Relaxed structures from a DFT study of the gas-phase oxygen transfer MoO2Cl2 + CO → MoOCl2 + CO2

They can include metastable forms and fragments. Learned potentials proposed many of the starting structures.

A free molecule (2 Cl, 1 Mo and 1 O atoms, triplet), relaxed in ωB97X-D3(BJ):
4
pbc="F F F"
Mo 0.117 0.106 0.026
Cl -2.022 0.597 0.601
Cl 0.592 -1.895 -0.931
O 1.313 1.191 0.304

A free molecule (2 Cl, 1 Mo and 1 O atoms, singlet), relaxed in ωB97X-D3(BJ):
4
pbc="F F F"
Mo 0.076 0.114 -0.044
Cl 0.652 -0.922 1.877
Cl -1.676 -0.593 -1.28
O 0.948 1.402 -0.553

The products' complex (1 C, 2 Cl, 1 Mo and 3 O atoms, singlet), relaxed in ωB97X-D3(BJ):
7
pbc="F F F"
Mo -1.046 -0.92 -0.088
Cl -1.968 -0.055 1.812
Cl -0.693 0.458 -1.9
O 1.099 0.098 0.651
O -1.283 -2.51 -0.399
C 1.66 1.016 0.18
O 2.231 1.913 -0.257
